Relaxed point defects in V8GaC4 (C2/m)

Each is one defect in a periodic cell, named by the atoms that it adds and removes. Nearby atoms may have rearranged, and its site needn't be the most stable one. Unless it was free, the lattice is the bulk crystal's, which may come from another functional.

Co in place of one V atom (C20CoGa5V39, net moment 1.5 μB), relaxed in r2SCAN:
65
Lattice="-5.9116 0 7.3567 -6.8654 7.1544 -0.0112 -6.8654 -7.1544 -0.0112" pbc="T T T"
Ga -0.011 0 0.011
V -11.375 -1.432 0.523
V -11.375 1.432 0.523
V -4.513 -2.859 0.554
V -4.518 0 0.584
V -4.513 2.859 0.554
C -10.152 -2.853 1.202
C -3.286 -1.434 1.239
C -10.15 0 1.192
C -3.286 1.434 1.239
C -10.152 2.853 1.202
V -8.902 -4.285 1.831
V -8.894 -1.421 1.824
V -8.894 1.421 1.824
V -8.902 4.285 1.831
V -2.038 0 1.866
V -6.534 -2.852 2.469
V -13.416 -1.422 2.453
V -6.527 0 2.464
V -13.416 1.422 2.453
V -6.534 2.852 2.469
V -10.969 0 3.049
V -10.973 -2.863 3.051
V -4.095 -1.416 3.103
V -4.095 1.416 3.103
V -10.973 2.863 3.051
C -7.59 -4.284 3.37
C -7.585 -1.424 3.386
C -14.466 0 3.383
C -7.585 1.424 3.386
C -7.59 4.284 3.37
C -12.047 -1.43 3.942
C -12.047 1.43 3.942
C -12.043 -4.296 3.953
C -5.141 0 4.029
C -12.043 4.296 3.953
V -8.663 -2.849 4.279
V -15.538 -1.444 4.271
V -8.663 0 4.276
V -15.538 1.444 4.271
V -8.663 2.849 4.279
V -13.111 -2.857 4.855
V -6.225 -1.43 4.893
V -13.107 0 4.864
V -6.225 1.43 4.893
V -13.111 2.857 4.855
V -10.737 -4.293 5.496
V -10.748 -1.423 5.501
Co -17.597 0 5.483
V -10.748 1.423 5.501
V -10.737 4.293 5.496
C -9.491 -2.856 6.122
C -16.389 -1.42 6.089
C -9.506 0 6.132
C -16.389 1.42 6.089
C -9.491 2.856 6.122
V -15.18 0 6.739
V -15.124 -2.88 6.781
V -8.264 -1.417 6.8
V -8.264 1.417 6.8
V -15.124 2.88 6.781
Ga -12.774 -4.296 7.343
Ga -12.785 -1.423 7.341
Ga -12.785 1.423 7.341
Ga -12.774 4.296 7.343

Co in place of one Ga atom (C20CoGa4V40, net moment 2.2 μB), relaxed in r2SCAN:
65
Lattice="-5.9116 0 7.3567 -6.8654 7.1544 -0.0112 -6.8654 -7.1544 -0.0112" pbc="T T T"
Ga -6.865 -4.39 -0.011
Ga -6.865 -1.441 -0.011
Co 0 0 0
Ga -6.865 1.441 -0.011
Ga -6.865 4.39 -0.011
V -11.395 -1.416 0.544
V -11.395 1.416 0.544
V -4.513 -2.863 0.555
V -4.504 0 0.564
V -4.513 2.863 0.555
C -10.152 -2.859 1.21
C -3.273 -1.432 1.223
C -10.144 0 1.213
C -3.273 1.432 1.223
C -10.152 2.859 1.21
V -8.901 -4.29 1.831
V -8.899 -1.432 1.831
V -2.021 0 1.825
V -8.899 1.432 1.831
V -8.901 4.29 1.831
V -13.406 -1.418 2.446
V -13.406 1.418 2.446
V -6.538 -2.861 2.472
V -6.537 0 2.47
V -6.538 2.861 2.472
V -10.971 -2.857 3.058
V -4.108 -1.434 3.074
V -10.963 0 3.062
V -4.108 1.434 3.074
V -10.971 2.857 3.058
C -7.595 -4.293 3.378
C -7.595 -1.428 3.384
C -14.468 0 3.362
C -7.595 1.428 3.384
C -7.595 4.293 3.378
C -12.048 -1.428 3.95
C -12.048 1.428 3.95
C -12.048 -4.293 3.956
C -5.174 0 3.973
C -12.048 4.293 3.956
V -8.671 -2.857 4.276
V -15.535 -1.434 4.26
V -8.68 0 4.272
V -15.535 1.434 4.26
V -8.671 2.857 4.276
V -13.105 -2.861 4.862
V -6.236 -1.418 4.888
V -13.106 0 4.864
V -6.236 1.418 4.888
V -13.105 2.861 4.862
V -10.742 -4.29 5.503
V -10.744 -1.432 5.503
V -17.622 0 5.509
V -10.744 1.432 5.503
V -10.742 4.29 5.503
C -9.491 -2.859 6.124
C -16.369 -1.432 6.112
C -9.498 0 6.121
C -16.369 1.432 6.112
C -9.491 2.859 6.124
V -15.13 -2.863 6.779
V -8.248 -1.416 6.79
V -15.139 0 6.77
V -8.248 1.416 6.79
V -15.13 2.863 6.779

Co in place of one C atom (C19CoGa5V40), relaxed in r2SCAN:
65
Lattice="-5.9116 0 7.3567 -6.8654 7.1544 -0.0112 -6.8654 -7.1544 -0.0112" pbc="T T T"
Ga -6.858 -1.458 -0.011
Ga -6.858 1.458 -0.011
V -11.377 -1.434 0.549
V -4.507 0 0.545
V -11.377 1.434 0.549
V -4.495 -2.861 0.559
V -4.495 2.861 0.559
C -10.149 -2.853 1.217
C -3.26 -1.421 1.227
C -10.132 0 1.184
C -3.26 1.421 1.227
C -10.149 2.853 1.217
V -8.884 -4.279 1.802
V -8.887 -1.417 1.809
V -1.982 0 1.833
V -8.887 1.417 1.809
V -8.884 4.279 1.802
V -6.516 -2.819 2.439
V -13.419 -1.355 2.426
V -13.419 1.355 2.426
V -6.516 2.819 2.439
V -6.52 0 2.456
V -4.151 -1.458 3.042
V -10.974 0 3.044
V -4.151 1.458 3.042
V -10.94 -2.873 3.076
V -10.94 2.873 3.076
C -7.54 -4.224 3.291
C -7.54 4.224 3.291
C -7.571 -1.401 3.351
C -7.571 1.401 3.351
C -12.035 -1.438 3.92
C -12.035 1.438 3.92
C -12.061 -4.287 3.96
C -5.167 0 3.95
C -12.061 4.287 3.96
Co -14.801 0 4.051
V -8.855 -5.326 4.271
V -8.648 -2.78 4.273
V -8.655 0 4.264
V -8.648 2.78 4.273
V -8.855 5.326 4.271
V -13.134 -2.835 4.807
V -13.134 2.835 4.807
V -6.232 -1.417 4.875
V -6.232 1.417 4.875
V -12.872 0 5.033
V -17.552 0 5.426
V -10.783 -4.252 5.525
V -10.722 -1.429 5.493
V -10.722 1.429 5.493
V -10.783 4.252 5.525
C -9.484 -2.843 6.12
C -16.385 -1.459 6.129
C -9.479 0 6.118
C -16.385 1.459 6.129
C -9.484 2.843 6.12
V -15.134 0 6.71
V -15.135 -2.889 6.785
V -8.248 -1.416 6.79
V -8.248 1.416 6.79
V -15.135 2.889 6.785
Ga -12.765 -4.298 7.335
Ga -19.623 0 7.319
Ga -12.765 4.298 7.335
